Relaxed structures: P63/mmc Zr2N2S(0001) on Imma Zn2SnO4(101) [spinel (111)]

6 cells of Zr2N2S(0001) on 2 of Zn2SnO4(101), with [1-100] along [1-1-1]; the film is strained by −0.3% and −2.9% in the plane and +1.3% along its normal. The learned potential PET-MAD placed the film on the substrate, for up to three pairs of terminations. DFT then relaxed up to 6 Å on each side of the interface, with the rest of the substrate held and the rest of the film rigid, and the same atoms of each slab alone.

The strained slab of P63/mmc Zr2N2S(0001) alone (48 N, 24 S and 48 Zr atoms), relaxed in r2SCAN+rVV10:
120
Lattice="-2.939 5.3651 0 -9.2958 -5.3651 0 0 0 38.4" pbc="T T F"
N -9.18 -3.892 7.02
N -6.081 -2.104 7.02
N -9.1 -0.316 7.02
N -2.983 -0.316 7.02
N -6.002 1.473 7.02
N -2.903 3.261 7.02
Zr -7.136 -3.884 7.565
Zr -10.154 -2.095 7.565
Zr -4.037 -2.095 7.565
Zr -7.056 -0.307 7.565
Zr -0.938 -0.307 7.565
Zr -3.957 1.482 7.565
S -8.117 -2.1 9.453
S -11.136 -0.311 9.453
S -5.019 -0.311 9.453
S -8.037 1.477 9.453
S -1.92 1.477 9.453
S -4.939 3.265 9.453
Zr -7.132 -3.88 11.357
Zr -10.151 -2.091 11.357
Zr -4.034 -2.091 11.357
Zr -7.053 -0.303 11.357
Zr -0.935 -0.303 11.357
Zr -3.954 1.485 11.357
N -9.181 -3.895 11.823
N -6.082 -2.107 11.823
N -9.101 -0.318 11.823
N -2.983 -0.318 11.823
N -6.002 1.47 11.823
N -2.904 3.259 11.823
N -7.124 -3.865 13.569
N -10.143 -2.077 13.569
N -4.026 -2.077 13.569
N -7.044 -0.288 13.569
N -0.927 -0.288 13.569
N -3.946 1.5 13.569
Zr -9.172 -3.883 14.036
Zr -6.074 -2.094 14.036
Zr -9.093 -0.306 14.036
Zr -2.975 -0.306 14.036
Zr -5.994 1.482 14.036
Zr -2.895 3.271 14.036
S -8.107 -2.083 15.945
S -11.125 -0.295 15.945
S -5.008 -0.295 15.945
S -8.027 1.494 15.945
S -1.909 1.494 15.945
S -4.928 3.282 15.945
Zr -9.174 -3.884 17.856
Zr -6.075 -2.096 17.856
Zr -9.094 -0.308 17.856
Zr -2.976 -0.308 17.856
Zr -5.995 1.481 17.856
Zr -2.897 3.269 17.856
N -7.125 -3.867 18.322
N -10.144 -2.079 18.322
N -4.027 -2.079 18.322
N -7.046 -0.291 18.322
N -0.928 -0.29 18.322
N -3.947 1.498 18.322
N -9.181 -3.897 20.071
N -6.082 -2.109 20.071
N -9.101 -0.32 20.071
N -2.984 -0.32 20.071
N -6.003 1.468 20.071
N -2.904 3.256 20.071
Zr -7.132 -3.879 20.538
Zr -10.151 -2.091 20.538
Zr -4.033 -2.091 20.538
Zr -7.052 -0.302 20.538
Zr -0.935 -0.302 20.538
Zr -3.954 1.486 20.538
S -8.117 -2.103 22.448
S -11.136 -0.315 22.448
S -5.019 -0.315 22.448
S -8.037 1.473 22.448
S -1.92 1.473 22.448
S -4.939 3.262 22.448
Zr -7.131 -3.878 24.358
Zr -10.15 -2.09 24.358
Zr -4.032 -2.09 24.358
Zr -7.051 -0.302 24.358
Zr -0.934 -0.302 24.358
Zr -3.952 1.487 24.358
N -9.18 -3.895 24.825
N -6.081 -2.107 24.825
N -9.1 -0.318 24.825
N -2.982 -0.318 24.825
N -6.001 1.47 24.825
N -2.903 3.259 24.825
N -7.124 -3.865 26.573
N -10.143 -2.077 26.573
N -4.026 -2.077 26.573
N -7.044 -0.288 26.573
N -0.927 -0.288 26.573
N -3.946 1.5 26.573
Zr -9.174 -3.882 27.031
Zr -6.075 -2.093 27.031
Zr -9.094 -0.305 27.031
Zr -2.977 -0.305 27.031
Zr -5.995 1.483 27.031
Zr -2.897 3.272 27.031
S -8.11 -2.086 28.935
S -11.129 -0.297 28.935
S -5.011 -0.297 28.935
S -8.03 1.491 28.935
S -1.913 1.491 28.935
S -4.932 3.28 28.935
Zr -9.175 -3.882 30.816
Zr -6.077 -2.094 30.816
Zr -9.095 -0.305 30.816
Zr -2.978 -0.305 30.816
Zr -5.997 1.483 30.816
Zr -2.898 3.272 30.816
N -7.131 -3.87 31.383
N -10.15 -2.081 31.383
N -4.032 -2.081 31.383
N -7.051 -0.293 31.383
N -0.934 -0.293 31.383
N -3.953 1.495 31.383
